Relaxed surfaces of SnCuPd2 (P4/mmm)

Miller indices refer to the conventional cell with roughly a = 4.0 Å, c = 3.7 Å. A slab's termination, or an adsorbate's site, needn't be the most stable one. Unless it was free, the lattice is the bulk crystal's, which may come from another functional.

A (111) slab (7 Cu, 14 Pd and 7 Sn atoms), relaxed in r2SCAN:
28
Lattice="5.5367 0 0 2.6302 4.8721 0 0 0 27.9393" pbc="T T F"
Sn 7.937 4.735 6.9
Cu 3.852 2.298 7.188
Pd 6.634 2.278 7.252
Pd 5.156 4.755 7.252
Pd 4.223 0.856 9.39
Pd 2.759 3.31 9.39
Sn 5.523 3.295 9.428
Cu 1.405 0.838 9.456
Sn 2.878 1.717 11.664
Pd 5.646 1.726 11.708
Pd 4.2 4.148 11.708
Cu 6.969 4.158 11.68
Sn 0.276 0.165 13.97
Pd 3.045 0.165 13.97
Pd 1.591 2.601 13.97
Cu 4.36 2.601 13.97
Pd 4.519 1.053 16.231
Pd 3.074 3.476 16.231
Cu 1.75 1.044 16.259
Sn 5.841 3.485 16.275
Sn 3.196 1.907 18.512
Pd 5.961 1.892 18.55
Pd 4.496 4.346 18.55
Cu 7.315 4.364 18.483
Pd 3.563 0.446 20.687
Pd 2.086 2.924 20.687
Cu 4.868 2.904 20.751
Sn 0.783 0.467 21.039

A (212) slab (16 Cu, 32 Pd and 16 Sn atoms), relaxed in r2SCAN:
64
Lattice="5.5367 0 0 -0.2763 16.9723 0 0 0 24.7361" pbc="T T F"
Pd 3.766 1.044 7.447
Cu 0.899 1.058 7.418
Sn 2.217 15.711 7.574
Sn 5.227 7.401 7.747
Pd 2.407 7.416 8.018
Pd 4.997 15.78 8.012
Cu 1.159 5.154 8.544
Cu 3.755 13.511 8.497
Pd 4.007 5.149 8.61
Pd 1.046 13.543 8.657
Sn 2.61 2.906 8.805
Sn 5.294 11.229 8.858
Pd 5.432 2.812 9.111
Pd 2.52 11.267 9.236
Cu 1.262 9 9.707
Pd 4.107 8.974 9.735
Pd 1.616 0.504 9.784
Cu 4.329 0.48 9.848
Pd 2.787 15.139 10.348
Pd 0.098 6.674 10.454
Sn 2.871 6.651 10.491
Sn 0.029 15.168 10.511
Pd 1.576 4.305 11.047
Pd 4.26 12.819 11.005
Cu 4.339 4.329 11.103
Cu 1.441 12.803 11.157
Pd 3.083 2.031 11.634
Pd 0.159 10.487 11.618
Sn 0.29 1.981 11.678
Sn 2.925 10.491 11.743
Pd 1.608 8.152 12.344
Cu 4.336 8.139 12.368
Cu 1.477 16.608 12.368
Pd 4.205 16.595 12.393
Sn 2.888 14.255 12.994
Pd 3.006 5.744 13.103
Sn 0.262 5.793 13.058
Pd 0.117 14.26 13.118
Cu 1.751 3.446 13.633
Cu 4.372 11.944 13.579
Pd 4.513 3.469 13.689
Pd 1.553 11.928 13.731
Sn 3.218 1.123 14.245
Sn 0.247 9.579 14.225
Pd 0.454 1.1 14.282
Pd 3.026 9.608 14.388
Cu 1.761 7.294 14.888
Pd 4.473 7.27 14.952
Cu 4.551 15.747 15.029
Pd 1.706 15.773 15.001
Pd 3.293 13.48 15.5
Pd 0.658 4.963 15.625
Sn 3.479 4.868 15.931
Sn 0.519 13.517 15.878
Pd 2.082 2.626 16.126
Pd 4.767 11.203 16.079
Cu 4.931 2.62 16.192
Cu 2.058 11.236 16.239
Pd 3.682 0.359 16.718
Pd 0.816 8.967 16.725
Sn 0.862 0.374 16.989
Sn 3.596 9.036 17.162
Pd 2.323 6.731 17.289
Cu 5.19 6.717 17.318

A (101) slab (12 Cu, 24 Pd and 12 Sn atoms), relaxed in r2SCAN:
48
Lattice="5.5367 0 0 0 8.0231 0 0 0 30.8694" pbc="T T F"
Cu 1.795 6.017 7.453
Pd 4.5 6.017 7.464
Sn 0.19 0.114 8.365
Sn 0.19 3.897 8.365
Pd 2.958 0.005 8.646
Pd 2.958 4.007 8.646
Pd 1.358 2.006 9.892
Cu 4.191 2.006 9.874
Pd 1.314 6.017 9.972
Cu 4.143 6.017 9.996
Sn 2.64 0.012 11.289
Pd 5.403 0.02 11.258
Sn 2.64 4 11.289
Pd 5.403 3.992 11.258
Cu 1.182 2.006 12.667
Pd 3.944 2.006 12.688
Cu 1.17 6.017 12.679
Pd 3.931 6.017 12.678
Sn 5.266 4.018 14.036
Sn 5.266 8.017 14.036
Pd 2.494 0.006 14.066
Pd 2.494 4.006 14.066
Pd 1.03 2.006 15.431
Cu 3.806 2.006 15.441
Pd 1.047 6.017 15.439
Cu 3.808 6.017 15.428
Sn 2.348 0.007 16.833
Sn 2.348 4.005 16.833
Pd 5.12 4.017 16.803
Pd 5.12 8.017 16.803
Cu 0.908 2.006 18.19
Pd 3.684 2.006 18.192
Cu 0.895 6.017 18.203
Pd 3.67 6.017 18.181
Pd 2.212 4.031 19.611
Sn 4.974 4.023 19.581
Pd 2.212 8.003 19.611
Sn 4.974 8.011 19.581
Pd 0.764 2.006 20.898
Cu 3.471 2.006 20.873
Pd 0.72 6.017 20.978
Cu 3.423 6.017 20.995
Pd 4.656 4.016 22.223
Pd 4.656 8.018 22.223
Sn 1.888 4.126 22.504
Sn 1.888 7.909 22.504
Cu 0.283 2.006 23.417
Pd 3.115 2.006 23.406

A (112) slab (14 Cu, 28 Pd and 14 Sn atoms), relaxed in r2SCAN:
56
Lattice="5.6732 0 0 0 13.6744 0 0 0 25.3624" pbc="T T F"
Pd 1.397 0.298 7.482
Pd 4.276 0.298 7.482
Sn 0 2.524 7.739
Sn 0 9.256 7.885
Cu 2.837 2.429 8.1
Cu 2.837 9.296 8.182
Pd 1.413 11.382 8.806
Pd 4.26 11.382 8.806
Pd 1.424 4.53 8.851
Pd 4.249 4.53 8.851
Sn 2.837 6.754 9.255
Cu 0 6.753 9.484
Cu 0 13.533 9.645
Sn 2.837 13.526 9.594
Pd 1.406 2.062 10.342
Pd 4.267 2.062 10.342
Pd 1.408 8.886 10.316
Pd 4.265 8.886 10.316
Sn 0 4.295 11.089
Cu 2.837 4.31 11.097
Sn 0 11.1 11.121
Cu 2.837 11.111 11.141
Pd 1.432 6.521 11.834
Pd 4.241 6.521 11.834
Pd 1.424 13.328 11.941
Pd 4.249 13.328 11.941
Cu 0 1.906 12.681
Sn 2.837 1.906 12.681
Cu 0 8.743 12.681
Sn 2.837 8.743 12.681
Pd 1.424 4.159 13.421
Pd 4.249 4.159 13.421
Pd 1.432 10.965 13.528
Pd 4.241 10.965 13.528
Sn 0 6.387 14.242
Cu 2.837 6.376 14.222
Sn 0 13.192 14.273
Cu 2.837 13.177 14.266
Pd 1.406 1.751 15.021
Pd 4.267 1.751 15.021
Pd 1.408 8.601 15.046
Pd 4.265 8.601 15.046
Cu 0 3.953 15.718
Sn 2.837 3.96 15.768
Cu 0 10.734 15.878
Sn 2.837 10.733 16.108
Pd 1.424 12.957 16.512
Pd 4.249 12.957 16.512
Pd 1.413 6.105 16.556
Pd 4.26 6.105 16.556
Cu 2.837 8.191 17.18
Cu 2.837 1.383 17.263
Sn 0 8.23 17.478
Sn 0 1.288 17.624
Pd 1.397 3.514 17.881
Pd 4.276 3.514 17.881
